Relaxed crystal structures

NaCoMoO4(OH) (Cc), relaxed in r2SCAN+U:
{"group": "Cc", "cell": {"a": 7.115, "b": 9.142, "c": 7.531, "beta": 114.59}, "sites": [["Na", "4a", 0.03, 0.3256, 0.265], ["Co", "4a", 0.0297, -0.0017, 0.0089], ["Mo", "4a", 0.0175, 0.6845, 0.258], ["O", "4a", 0.0042, 0.0747, 0.2488], ["O", "4a", 0.205, 0.5676, 0.428], ["O", "4a", 0.8337, 0.5674, 0.0864], ["O", "4a", 0.1393, 0.7893, 0.1366], ["O", "4a", 0.9018, 0.795, 0.3782], ["H", "4a", 0.8559, 0.0825, 0.1821]]}
